Relaxed surfaces of Al2Be15Si15P32 (P-4)

Miller indices refer to the conventional cell with roughly a = 10.3 Å, c = 10.3 Å. A slab's termination, or an adsorbate's site, needn't be the most stable one. Unless it was free, the lattice is the bulk crystal's, which may come from another functional.

A (110) slab (4 Al, 30 Be, 64 P and 30 Si atoms), relaxed in r2SCAN with the first 64 atoms held:
128
Lattice="10.2507 0 0 0 14.542 0 0 0 26.8113" pbc="T T F"
P 3.852 1.858 10.609
P 8.958 5.521 10.618
P 3.808 9.193 10.609
P 8.88 12.647 10.614
Al 0 0 10.658
Si 5.125 0 10.658
P 8.88 1.895 10.702
Be 5.11 3.633 10.658
Si 0.012 3.69 10.655
P 3.808 5.349 10.707
Be 0 7.271 10.658
Al 5.125 7.271 10.658
P 8.958 9.021 10.698
Si 0.012 10.852 10.662
Be 5.11 10.909 10.659
P 3.852 12.684 10.707
P 6.404 3.603 12.433
P 1.293 7.231 12.408
P 6.396 10.844 12.436
P 6.399 0.049 12.516
Be 7.659 1.833 12.513
Si 2.603 1.858 12.49
P 1.269 3.68 12.532
Be 2.556 5.436 12.458
Si 7.682 5.477 12.497
Si 2.569 9.11 12.452
Be 7.695 9.071 12.493
P 1.266 10.953 12.537
Be 2.592 12.687 12.491
Si 7.648 12.71 12.517
P 6.443 7.32 12.58
P 1.371 14.498 12.553
P 8.985 1.879 14.247
P 3.855 5.493 14.231
Si 10.239 7.267 14.239
P 8.981 9.145 14.249
Be 5.141 0.001 14.292
Si 10.239 0.004 14.348
Be 0.004 3.635 14.294
Si 5.133 3.635 14.294
P 8.985 5.392 14.34
Be 5.141 7.27 14.296
P 3.847 9.046 14.326
Si 5.118 10.906 14.294
Be 10.247 10.906 14.294
P 8.981 12.668 14.338
P 3.847 12.767 14.261
P 3.855 1.778 14.356
P 1.371 7.315 16.034
P 6.443 14.493 16.007
Be 2.556 1.835 16.129
Si 7.682 1.794 16.09
P 1.269 3.591 16.056
Si 2.603 5.413 16.097
Be 7.659 5.438 16.074
P 6.399 7.222 16.071
Be 2.592 9.126 16.096
Si 7.648 9.103 16.071
P 1.266 10.86 16.051
Si 2.569 12.703 16.135
Be 7.695 12.742 16.094
P 1.293 0.04 16.179
P 6.404 3.668 16.154
P 6.396 10.969 16.151
P 3.755 1.771 6.837
P 8.913 5.398 6.795
P 3.722 9.019 6.845
P 8.842 12.653 6.811
P 8.884 1.834 6.914
P 3.755 5.47 6.943
P 8.951 9.103 6.912
P 3.79 12.714 6.927
Be 4.815 0.032 7.423
Be 9.952 3.675 7.408
Si 9.924 7.168 7.439
Be 4.838 7.306 7.431
Si 4.763 10.772 7.45
Be 9.955 10.944 7.405
Si 9.847 14.435 7.39
Si 4.753 3.561 7.45
P 1.384 0.066 8.722
Be 7.766 5.499 8.734
P 6.471 7.209 8.73
Be 7.694 12.732 8.741
Si 7.649 1.836 8.778
Be 2.631 1.877 8.766
P 1.282 3.581 8.796
Si 2.57 5.436 8.849
Be 2.598 9.131 8.804
Si 7.707 9.057 8.779
P 1.283 10.863 8.796
Si 2.599 12.693 8.809
P 6.417 14.488 8.802
P 6.449 3.732 8.858
P 1.338 7.333 8.883
P 6.454 10.945 8.861
P 8.976 1.746 17.949
P 3.877 1.931 17.913
Si 0.008 3.591 17.948
P 8.914 5.404 17.888
P 3.911 9.161 17.886
Si 0.006 10.959 17.938
P 8.999 12.815 17.895
Be 0.047 0.024 18.001
Be 5.159 3.67 17.982
P 3.869 5.406 17.962
Al 0.07 7.283 18.04
Si 5.131 7.269 17.953
P 8.898 9.151 17.962
Be 5.164 10.935 17.989
P 3.828 12.62 17.975
Al 5.175 14.529 18.01
Si 2.205 1.744 19.307
Si 2.252 9.057 19.325
Be 2.237 12.765 19.334
Be 7.413 1.811 19.388
Si 7.248 5.318 19.369
Be 2.288 5.456 19.361
Be 7.314 9.152 19.374
Si 7.339 12.681 19.385
P 1.176 3.66 19.848
P 6.305 7.277 19.862
P 1.174 10.916 19.854
P 6.276 10.885 19.928
P 1.18 14.511 19.927
P 6.44 0.012 20.014
P 6.272 3.534 19.962
P 1.313 7.238 20.043

A (110) slab (4 Al, 30 Be, 64 P and 30 Si atoms), relaxed in r2SCAN with the first 64 atoms held:
128
Lattice="10.2507 0 0 0 14.542 0 0 0 26.7608" pbc="T T F"
Be 5.141 -0.001 10.647
P 8.981 1.874 10.601
Si 5.118 3.635 10.645
Be 10.247 3.635 10.645
P 3.847 5.496 10.612
Be 5.141 7.272 10.643
P 8.985 9.15 10.598
Be 0.004 10.906 10.645
Si 5.133 10.906 10.645
P 3.855 12.764 10.582
Si 10.239 14.538 10.59
P 3.847 1.775 10.677
P 8.981 5.397 10.689
Si 10.239 7.275 10.7
P 3.855 9.049 10.707
P 8.985 12.663 10.691
P 1.371 0.044 12.385
Si 7.648 1.832 12.422
Be 2.592 1.855 12.447
P 1.266 3.589 12.402
Be 7.695 5.471 12.445
P 6.443 7.222 12.358
Si 7.682 9.065 12.441
P 1.269 10.862 12.407
Si 2.603 12.684 12.448
Be 7.659 12.709 12.425
P 6.399 14.493 12.422
P 6.396 3.698 12.502
Si 2.569 5.432 12.487
P 1.293 7.311 12.53
Be 2.556 9.106 12.48
P 6.404 10.939 12.506
P 3.852 1.858 14.231
P 8.958 5.521 14.24
P 3.808 9.193 14.231
P 8.88 12.647 14.236
Al 0 0 14.28
Si 5.125 0 14.28
P 8.88 1.895 14.324
Be 5.11 3.633 14.28
Si 0.012 3.69 14.277
P 3.808 5.349 14.329
Be 0 7.271 14.28
Al 5.125 7.271 14.28
P 8.958 9.021 14.32
Si 0.012 10.852 14.284
Be 5.11 10.909 14.281
P 3.852 12.684 14.329
P 1.293 7.231 16.031
P 6.399 0.049 16.138
Be 7.659 1.833 16.136
Si 2.603 1.858 16.112
P 6.404 3.603 16.055
Be 2.556 5.436 16.08
Si 7.682 5.477 16.119
Si 2.569 9.11 16.074
Be 7.695 9.071 16.115
P 6.396 10.844 16.059
Be 2.592 12.687 16.113
Si 7.648 12.71 16.139
P 1.269 3.68 16.154
P 6.443 7.32 16.202
P 1.266 10.953 16.159
P 1.371 14.498 16.176
P 8.783 9.206 6.733
P 8.863 1.736 6.816
P 3.715 5.42 6.834
P 3.63 12.55 6.773
P 3.7 1.929 6.855
P 8.797 5.325 6.872
P 3.768 9.091 6.922
P 8.897 12.774 6.934
Al 4.727 14.43 7.314
Be 9.973 0.043 7.414
Si 9.919 3.462 7.447
Be 4.769 3.684 7.404
Al 9.921 7.322 7.354
Si 9.926 10.9 7.441
Be 4.782 10.962 7.397
Si 4.742 7.177 7.455
Be 2.639 12.718 8.695
Si 2.6 1.835 8.754
Be 7.724 1.819 8.789
P 6.4 3.569 8.785
Be 2.634 5.443 8.782
Si 7.659 5.433 8.838
P 6.461 7.344 8.832
Si 2.612 9.122 8.821
Be 7.72 9.135 8.785
P 6.416 10.871 8.783
Si 7.675 12.759 8.83
P 1.328 14.492 8.771
P 6.449 0.073 8.876
P 1.319 3.698 8.893
P 1.378 7.223 8.905
P 1.326 10.973 8.892
P 9.015 1.889 17.897
Si 5.142 3.656 17.94
P 3.903 5.535 17.877
Si 0.021 7.269 17.916
P 3.863 9.028 17.94
P 9.033 9.16 17.894
Si 5.133 10.887 17.946
P 3.906 12.782 17.894
Be 5.176 0.027 17.979
Si 10.244 0.003 18
P 3.883 1.78 17.962
Be 0.053 3.661 17.994
P 9.007 5.395 17.95
Be 5.214 7.301 17.998
Be 0.044 10.935 17.988
P 8.982 12.673 17.965
Si 7.313 1.723 19.309
Be 2.27 1.858 19.334
Si 2.215 5.355 19.291
Be 7.407 5.506 19.334
Si 7.344 8.975 19.316
Be 2.265 9.118 19.316
Si 2.209 12.613 19.311
Be 7.37 12.759 19.338
P 6.349 3.658 19.825
P 1.219 7.276 19.808
P 6.346 10.905 19.824
P 1.234 0.005 19.853
P 1.2 3.58 19.918
P 1.188 10.846 19.923
P 6.298 14.49 19.924
P 6.33 7.217 19.97

A (101) slab (4 Al, 30 Be, 64 P and 30 Si atoms), relaxed in r2SCAN with the first 64 atoms held:
128
Lattice="10.2827 0 0 0 14.5194 0 0 0 26.7185" pbc="T T F"
P 3.932 1.786 10.619
P 9.073 1.799 10.645
Be 0 3.598 10.643
Be 5.141 3.596 10.641
Si 5.173 7.228 10.646
P 3.803 9.038 10.648
P 8.934 9.05 10.642
Si 0 10.856 10.641
Si 5.141 10.85 10.635
P 3.872 12.714 10.582
P 9.004 12.71 10.591
Be 5.166 14.491 10.646
Be 10.267 14.492 10.594
P 3.876 5.366 10.703
P 9.006 5.352 10.682
Si 10.264 7.227 10.697
P 1.309 14.477 12.332
Si 2.612 1.81 12.439
Si 7.676 1.796 12.418
P 1.277 3.632 12.397
P 6.407 3.652 12.411
Be 7.712 5.417 12.434
P 6.535 7.222 12.402
Be 7.713 9.026 12.444
Si 2.61 12.623 12.44
Si 7.673 12.65 12.414
Be 2.571 5.383 12.468
P 1.357 7.216 12.475
Be 2.569 9.046 12.466
P 1.279 10.8 12.495
P 6.41 10.791 12.499
P 6.356 14.482 12.47
P 3.817 9.132 14.22
P 8.99 9.065 14.231
P 3.866 1.705 14.313
P 8.911 1.85 14.317
Si 0.019 3.641 14.272
Si 5.109 3.59 14.273
P 3.747 5.346 14.273
P 8.925 5.419 14.267
Si 0 7.22 14.276
Al 5.141 7.214 14.271
Be 0.016 10.797 14.277
Be 5.117 10.849 14.276
P 8.974 12.535 14.268
P 3.927 12.673 14.273
Al 0 14.474 14.271
Be 5.141 14.471 14.268
P 6.417 14.511 16.021
Be 2.608 1.795 16.095
Be 7.675 1.773 16.117
P 1.349 3.58 16.095
P 6.48 3.586 16.083
Be 2.57 5.382 16.076
Be 7.714 5.404 16.097
P 1.293 7.169 16.121
Si 2.573 9.042 16.059
Si 7.71 8.997 16.104
P 1.209 10.842 16.104
P 6.351 10.816 16.091
Si 2.607 12.616 16.106
Si 7.671 12.636 16.12
P 6.466 7.157 16.188
P 1.371 14.515 16.166
P 3.7 1.898 6.836
P 8.838 5.301 6.827
P 3.722 8.957 6.844
P 8.799 9.187 6.756
P 3.641 12.554 6.792
P 8.937 1.812 6.931
P 3.78 5.446 6.891
P 8.897 12.71 6.865
Al 9.933 7.25 7.333
Be 10.004 3.624 7.435
Be 4.779 3.658 7.395
Be 4.796 7.219 7.403
Si 4.708 10.763 7.397
Si 9.96 10.865 7.429
Al 4.78 14.465 7.378
Si 9.989 14.502 7.504
P 6.451 7.279 8.747
Si 7.697 1.787 8.828
Si 2.606 1.853 8.75
P 6.367 3.602 8.827
Si 2.674 5.403 8.763
Si 7.738 5.407 8.768
Be 2.652 9.057 8.788
Be 7.714 9.056 8.799
P 1.377 10.857 8.844
P 6.475 10.86 8.799
Be 2.608 12.641 8.769
Be 7.689 12.674 8.832
P 1.25 3.633 8.877
P 1.383 7.289 8.893
P 1.39 14.443 8.877
P 6.486 14.432 8.913
P 9.075 5.442 17.83
P 3.936 5.46 17.823
P 3.834 1.743 17.894
P 8.956 1.734 17.896
Si 0.004 3.535 17.924
Si 5.151 3.551 17.917
Be 0.01 7.223 17.894
Be 5.183 7.224 17.928
P 3.946 9.017 17.887
P 9.102 9.037 17.905
Be 0.039 10.846 17.96
Be 5.185 10.821 17.95
P 3.902 12.586 17.966
P 9.015 12.593 17.961
Si 5.217 14.451 17.985
Si 0.048 14.449 18.056
Si 2.257 5.416 19.216
Si 7.399 5.424 19.236
Be 2.271 1.705 19.314
Be 7.391 1.709 19.313
Si 2.225 9.113 19.285
Si 7.374 9.108 19.306
Be 2.25 12.644 19.341
Be 7.368 12.646 19.341
P 1.232 3.559 19.81
P 6.362 3.57 19.815
P 6.372 14.459 19.837
P 1.185 7.222 19.852
P 6.348 7.223 19.915
P 1.185 10.863 19.9
P 6.317 10.853 19.901
P 1.254 14.455 19.87

A (111) slab (4 Al, 30 Be, 64 P and 30 Si atoms), relaxed in r2SCAN with the first 64 atoms held:
128
Lattice="14.5194 0 0 7.237 12.5872 0 0 0 23.6827" pbc="T T F"
P 12.624 7.361 9.949
P 5.469 1.017 9.977
P 1.81 1.104 9.976
P 10.914 4.144 9.984
P 14.588 4.202 10.046
P 16.41 7.273 9.952
P 7.274 10.444 9.984
P 10.965 10.472 10.039
P 18.104 10.52 9.965
P 14.534 10.63 10.032
P 9.167 1.053 10.052
P 12.72 1.13 10.06
P 7.241 4.24 10.128
P 3.657 4.262 10.057
P 5.532 7.347 10.054
P 9.083 7.42 10.056
Be 14.547 2.134 10.707
Si 12.714 5.284 10.734
Be 16.375 5.271 10.746
Be 10.907 8.39 10.745
Si 18.166 8.386 10.738
Si 9.107 11.552 10.698
Be 12.731 11.568 10.745
Be 16.339 11.573 10.736
Si 19.96 11.552 10.703
Si 3.664 2.12 10.754
Si 7.293 2.072 10.789
Be 10.921 2.118 10.756
Be 5.442 5.292 10.784
Si 9.141 5.284 10.792
Be 7.285 8.415 10.752
Al 14.542 8.413 10.754
P 10.887 2.15 12.926
P 14.561 2.214 12.891
P 16.325 5.317 12.94
P 7.245 8.445 12.92
P 10.94 8.352 12.939
P 16.337 11.507 12.934
P 12.691 11.58 12.941
P 3.72 2.095 13.007
P 7.303 2.171 13.036
P 5.482 5.222 12.954
P 9.154 5.25 13.04
P 12.733 5.344 13.004
P 18.17 8.462 13.007
P 9.221 11.546 12.962
P 19.907 11.466 12.967
P 14.599 8.389 13.085
Al 0.045 0.026 13.72
Be 3.722 0.036 13.734
Si 7.3 0.023 13.724
Si 10.879 0.041 13.731
Si 1.896 3.214 13.729
Be 5.473 3.166 13.727
Be 9.136 3.166 13.73
Si 12.71 3.217 13.73
Si 3.669 6.323 13.715
Si 7.291 6.343 13.743
Be 10.923 6.32 13.72
Be 14.548 6.337 13.738
Be 5.464 9.418 13.724
Si 9.12 9.413 13.724
Si 12.759 9.454 13.733
Be 16.353 9.461 13.73
P 7.294 6.422 6.816
P 7.302 0.021 6.879
P 1.837 3.144 6.936
P 12.738 3.145 6.9
P 3.664 6.279 6.89
P 9.095 9.447 6.903
P 12.741 9.455 6.904
P 18.165 12.554 6.932
P 5.377 3.038 7.103
P 9.223 3.138 7.209
P 3.654 0.05 7.49
P 10.997 6.26 7.484
P 14.542 6.353 7.465
P 16.38 9.383 7.492
P 19.954 9.504 7.453
P 7.315 12.537 7.463
Be 5.535 0.987 7.694
Be 1.82 1.123 7.705
Be 11.008 4.134 7.71
Al 7.245 4.249 7.697
Be 16.436 7.259 7.693
Be 12.724 7.443 7.655
Be 7.327 10.42 7.7
Be 18.128 10.551 7.709
Si 9.12 0.991 7.759
Si 12.682 1.079 7.771
Si 14.541 4.128 7.764
Si 3.618 4.211 7.77
Si 5.449 7.296 7.772
Si 9.076 7.4 7.782
Si 10.914 10.42 7.755
Si 14.481 10.565 7.784
P 3.666 0.017 15.92
P 16.416 9.429 15.937
P 5.51 9.503 15.924
P 7.3 0.002 15.994
P 10.958 0.011 16.007
P 5.361 3.034 15.962
P 1.855 3.144 15.998
P 9.281 3.099 15.962
P 12.772 3.156 15.988
P 10.903 6.212 15.976
P 3.673 6.315 15.985
P 14.669 6.302 16.046
P 7.312 6.441 16.019
P 9.094 9.479 15.986
P 12.741 9.521 16.043
P 7.316 12.585 16.088
Be 9.126 1.044 16.233
Be 12.8 1.042 16.25
Al 7.299 4.14 16.233
Be 3.666 4.204 16.222
Be 14.571 4.203 16.233
Si 12.763 7.303 16.226
Be 5.447 7.443 16.204
Be 9.183 7.402 16.203
Be 14.649 10.488 16.229
Be 10.872 10.553 16.221
Si 18.205 10.479 16.829
Si 5.445 0.978 16.997
Si 1.914 1.051 17.02
Si 10.996 4.148 17.088
Si 16.449 7.414 17.057
Si 7.277 10.474 17.053

A (201) slab (6 Al, 45 Be, 96 P and 45 Si atoms), relaxed in r2SCAN with the first 88 atoms held:
192
Lattice="10.2827 0 0 0 22.9356 0 0 0 28.8531" pbc="T T F"
Be 2.57 1.109 11.545
Be 5.141 6.858 11.55
Be 7.713 12.579 11.541
Al 0 18.326 11.55
Be 5.141 18.322 11.548
Be 7.714 1.137 11.558
Be 0 6.861 11.552
Be 2.569 12.606 11.556
P 3.932 5.134 12.102
P 9.073 5.154 12.122
P 1.357 10.873 12.144
P 6.535 10.855 12.073
P 3.927 16.618 12.122
P 1.349 22.342 12.133
P 6.48 22.344 12.119
P 8.974 16.485 12.161
Be 5.166 3.421 12.702
Be 10.267 3.406 12.652
Be 2.571 9.131 12.717
Be 7.712 9.153 12.674
Be 0.016 14.84 12.719
Be 5.117 14.889 12.702
Be 2.608 20.649 12.698
Be 7.675 20.635 12.726
P 3.872 1.715 13.204
P 9.004 1.714 13.213
P 1.277 7.448 13.205
P 6.407 7.471 13.211
P 3.817 13.242 13.192
P 8.99 13.182 13.224
P 6.417 18.915 13.199
P 1.371 18.964 13.335
Si 2.612 5.732 13.821
Si 7.676 5.713 13.805
Al 5.141 11.439 13.848
Si 0 22.907 13.848
Si 5.141 22.9 13.844
Si 0 11.446 13.851
Si 2.607 17.144 13.879
Si 7.671 17.168 13.886
P 1.309 3.942 14.305
P 6.356 3.991 14.435
P 3.747 9.668 14.441
P 8.925 9.735 14.412
P 6.351 15.432 14.434
P 1.209 15.461 14.438
P 3.803 21.185 14.43
P 8.934 21.195 14.42
Si 2.61 2.218 14.995
Si 7.673 2.234 14.962
Si 0.019 8.049 14.98
Si 5.109 8.002 14.997
Si 2.573 13.739 14.965
Si 7.71 13.71 15.023
Si 5.173 19.468 15.001
Si 10.264 19.482 15.05
P 1.279 0.505 15.624
P 6.41 0.498 15.631
P 3.866 6.227 15.632
P 8.911 6.365 15.59
P 1.293 11.981 15.617
P 3.876 17.719 15.644
P 9.006 17.7 15.629
P 6.466 11.992 15.685
Be 5.141 4.549 16.144
Al 0 4.553 16.146
Be 2.57 10.272 16.14
Be 0 16.024 16.147
Be 5.141 16.021 16.146
Be 7.713 21.742 16.137
Be 7.714 10.3 16.153
Be 2.569 21.769 16.151
P 3.927 2.845 16.718
P 1.349 8.569 16.729
P 6.48 8.571 16.715
P 3.932 14.297 16.697
P 9.073 14.317 16.718
P 1.357 20.035 16.74
P 6.535 20.018 16.669
P 8.974 2.712 16.757
Be 10.267 12.568 17.248
Be 0.016 1.067 17.315
Be 5.117 1.116 17.298
Be 2.608 6.876 17.293
Be 7.675 6.862 17.321
Be 5.166 12.584 17.297
Be 2.571 18.294 17.313
Be 7.712 18.316 17.27
P 1.05 1.644 7.389
Be 2.347 3.077 7.784
P 6.916 13.506 7.813
Be 2.132 0.158 8.484
P 1.35 9.5 8.507
P 6.519 9.625 8.476
Be 7.451 11.557 8.538
P 8.473 15.008 8.504
P 3.848 15.485 8.518
P 6.236 21.108 8.522
P 8.875 4.137 8.561
P 3.79 4.278 8.588
P 1.116 21.202 8.578
Be 4.537 6.325 8.727
Be 9.636 6.124 8.753
Be 2.699 10.973 8.776
Si 10.198 2.359 9.195
Si 2.832 7.837 9.235
Si 7.975 7.875 9.168
Si 5.196 13.92 9.255
Al 4.918 2.48 9.568
P 1.267 17.713 9.6
Si 9.898 13.797 9.689
P 6.284 17.698 9.687
Si 7.266 19.624 9.652
Si 2.247 19.672 9.678
P 3.772 0.512 9.76
P 8.832 0.653 9.759
P 1.201 6.36 9.837
P 6.364 6.384 9.836
P 9.102 11.795 9.787
P 4.02 12.025 9.861
Si 5.317 10.171 10.337
Si 2.697 16.048 10.279
Si 5.192 21.779 10.321
Si 2.448 4.596 10.449
Si 7.684 4.605 10.372
Si 0.167 10.092 10.406
Si 7.566 15.996 10.414
Si 10.216 21.959 10.362
P 1.248 2.795 11.006
P 1.303 14.333 11
P 8.937 20.179 11.019
P 6.511 2.857 11.115
P 9.015 8.516 11.091
P 3.886 8.567 11.101
P 6.379 14.255 11.143
P 3.908 20.041 11.06
P 3.835 10.866 17.712
P 8.981 10.892 17.712
P 1.289 16.602 17.716
P 6.378 5.164 17.832
P 6.414 16.629 17.77
P 8.997 22.298 17.848
P 3.792 22.441 17.782
P 1.308 5.23 17.954
Si 5.028 9.087 18.351
Si 10.217 9.178 18.444
Si 2.676 15.001 18.374
Si 7.749 14.959 18.431
Al 5.148 20.687 18.398
Si 2.603 3.449 18.498
Si 7.647 3.412 18.464
Si 10.259 20.529 18.458
P 1.221 1.68 19.039
P 1.542 13.154 18.971
P 3.848 18.866 18.961
P 6.381 1.615 19.063
P 3.7 7.466 19.08
P 8.853 7.491 19.087
P 6.463 13.231 19.068
P 9.052 18.714 19.136
Si 7.796 11.414 19.53
Si 5.066 5.739 19.636
Si 2.722 11.295 19.604
Si 0.219 16.937 19.635
Si 5.404 17.414 19.641
Si 2.625 22.905 19.615
Si 7.817 22.867 19.702
Si 0.186 5.892 19.933
P 9.047 4.008 20.157
P 6.121 9.994 20.187
Be 7.162 18.96 20.156
P 1.375 20.981 20.213
P 3.78 3.984 20.315
P 8.904 15.473 20.326
P 3.793 15.71 20.262
P 6.566 21.032 20.315
Be 4.778 2.103 20.389
P 0.905 10.021 20.364
Be 4.877 13.394 20.446
Al 10.044 13.449 20.36
Be 2.388 18.972 20.4
Be 9.982 2.098 20.459
Be 7.203 7.928 20.473
Be 7.589 5.11 21.06
Be 5.057 22.151 21.064
Be 10.279 22.17 21.15
P 9.48 11.349 21.153
P 4.437 11.39 21.155
P 1.959 17.001 21.197
P 3.67 0.58 21.475
P 8.9 0.613 21.536
P 6.162 6.419 21.494
